Relaxed structures: Pnma SrCaSn(100) on 4H SiC(11-20)

1 cell of SrCaSn(100) on 1 of SiC(11-20), with [010] along [1-100]; the film is strained by +4.8% and +3.6% in the plane and −3.2% along its normal. The learned potential PET-MAD placed the film on the substrate, for up to three pairs of terminations. DFT then relaxed up to 6 Å on each side of the interface, with the rest of the substrate held and the rest of the film rigid, and the same atoms of each slab alone.

The interface (48 C, 12 Ca, 48 Si, 12 Sn and 12 Sr atoms), relaxed in r2SCAN+rVV10:
132
Lattice="5.3243 0 0 0 10.0628 0 0 0 56" pbc="T T F"
C 2.645 1.851 7.122
C 2.679 6.88 7.126
C 0.902 4.351 7.204
C 4.418 9.383 7.205
Si 2.85 0.123 7.364
Si 1.081 2.62 7.391
Si 2.468 5.153 7.367
Si 4.242 7.652 7.393
Si 3.545 2.509 8.613
Si 5.302 5.022 8.639
Si 1.777 7.544 8.614
Si 0.018 10.053 8.641
C 5.302 1.866 8.66
C 3.55 4.388 8.658
C 0.02 6.898 8.66
C 1.769 9.423 8.657
C 2.665 1.886 10.198
Si 0.885 2.518 10.228
C 0.871 4.41 10.21
Si 2.649 5.029 10.224
C 2.658 6.919 10.197
Si 4.438 7.549 10.229
C 4.45 9.441 10.213
Si 2.672 10.06 10.225
C 5.322 1.882 11.749
Si 3.547 2.513 11.742
C 3.547 4.406 11.746
Si 5.322 5.027 11.748
C 0.002 6.913 11.749
Si 1.776 7.545 11.742
C 1.777 9.437 11.746
Si 0.002 10.059 11.749
C 2.662 1.884 13.283
Si 0.887 2.515 13.283
C 0.887 4.407 13.283
Si 2.662 5.03 13.283
C 2.662 6.916 13.283
Si 4.437 7.546 13.283
C 4.437 9.438 13.283
Si 2.662 10.062 13.283
C 0 1.884 14.82
Si 3.549 2.515 14.82
C 3.549 4.407 14.82
Si 0 5.03 14.82
C 0 6.916 14.82
Si 1.775 7.546 14.82
C 1.775 9.438 14.82
Si 0 10.062 14.82
C 2.662 1.884 16.357
Si 0.887 2.515 16.357
C 0.887 4.407 16.357
Si 2.662 5.03 16.357
C 2.662 6.916 16.357
Si 4.437 7.546 16.357
C 4.437 9.438 16.357
Si 2.662 10.062 16.357
C 0 1.884 17.894
Si 3.549 2.515 17.894
C 3.549 4.407 17.894
Si 0 5.03 17.894
C 0 6.916 17.894
Si 1.775 7.546 17.894
C 1.775 9.438 17.894
Si 0 10.062 17.894
C 2.674 1.884 19.442
Si 0.897 2.506 19.431
C 0.893 4.399 19.422
Si 2.665 5.031 19.435
Si 4.43 7.541 19.435
C 4.428 9.431 19.42
Si 2.657 10.059 19.432
C 2.652 6.915 19.45
Si 5.314 5.033 20.925
Si 0.003 10.056 20.931
C 0.024 1.878 20.968
Si 3.569 2.509 20.996
C 3.544 4.407 20.976
C 5.302 6.917 20.977
Si 1.758 7.546 21.008
C 1.772 9.439 20.963
Si 0.938 2.473 22.526
C 0.911 4.362 22.494
Si 2.662 5.037 22.545
C 4.39 9.415 22.483
Si 2.637 10.06 22.539
C 2.714 1.877 22.552
C 2.625 6.914 22.581
Si 4.395 7.533 22.552
Si 5.063 5.187 23.619
Si 0.164 0.119 23.706
C 1.722 9.406 24.003
C 0.11 1.863 24.081
Si 3.696 2.495 24.124
C 3.55 4.376 24.071
C 5.267 6.884 24.054
Si 1.652 7.579 24.15
Sr 1.474 3.873 25.699
Ca 1.609 0.451 26.189
Ca 4.157 6.158 26.249
Sn 1.581 7.426 27.016
Sn 3.983 2.33 27.086
Sr 4.163 9.192 28.769
Sr 1.38 2.918 29.308
Ca 1.501 6.612 30.065
Sn 4.119 4.82 30.944
Sn 1.455 9.85 31.062
Ca 4.116 1.603 31.803
Sr 4.12 7.777 32.861
Sr 1.458 4.093 33.222
Ca 1.458 0.199 34.28
Sn 4.119 2.015 35.012
Sn 1.459 7.048 35.139
Ca 4.122 5.231 35.874
Sr 4.118 9.122 36.935
Sr 1.456 2.743 37.292
Ca 1.456 6.635 38.353
Sn 4.119 4.82 39.09
Sn 1.455 9.85 39.207
Ca 4.116 1.603 39.948
Sr 4.12 7.777 41.006
Sr 1.458 4.093 41.367
Ca 1.458 0.199 42.425
Sn 4.119 2.015 43.157
Sn 1.459 7.048 43.284
Ca 4.122 5.233 43.975
Sr 4.121 9.085 45.06
Sr 1.458 2.763 45.492
Ca 1.46 6.464 46.46
Sn 4.122 4.829 47.14
Sn 1.457 9.764 47.549
Ca 4.113 1.764 48.057
Sr 4.115 7.841 48.829

The strained slab of Pnma SrCaSn(100) alone (12 Ca, 12 Sn and 12 Sr atoms), relaxed in r2SCAN+rVV10:
36
Lattice="5.3243 0 0 0 10.0628 0 0 0 38.4" pbc="T T F"
Sr 1.433 3.966 7.444
Ca 1.433 0.018 8.212
Sn 4.096 2.063 8.74
Sn 1.433 6.989 9.153
Ca 4.095 5.36 9.817
Sr 4.096 9.073 10.802
Sr 1.431 2.757 11.243
Ca 1.432 6.605 12.314
Sn 4.094 4.797 13.03
Sn 1.431 9.827 13.148
Ca 4.092 1.58 13.889
Sr 4.096 7.754 14.947
Sr 1.434 4.069 15.308
Ca 1.434 0.176 16.366
Sn 4.094 1.991 17.098
Sn 1.434 7.025 17.225
Ca 4.098 5.208 17.96
Sr 4.093 9.098 19.021
Sr 1.432 2.72 19.378
Ca 1.431 6.612 20.439
Sn 4.094 4.797 21.176
Sn 1.431 9.827 21.293
Ca 4.092 1.58 22.034
Sr 4.096 7.754 23.092
Sr 1.434 4.069 23.453
Ca 1.434 0.176 24.511
Sn 4.094 1.991 25.244
Sn 1.434 7.025 25.37
Ca 4.097 5.21 26.061
Sr 4.096 9.061 27.146
Sr 1.433 2.739 27.578
Ca 1.435 6.441 28.546
Sn 4.098 4.805 29.226
Sn 1.432 9.74 29.635
Ca 4.088 1.741 30.143
Sr 4.091 7.818 30.916
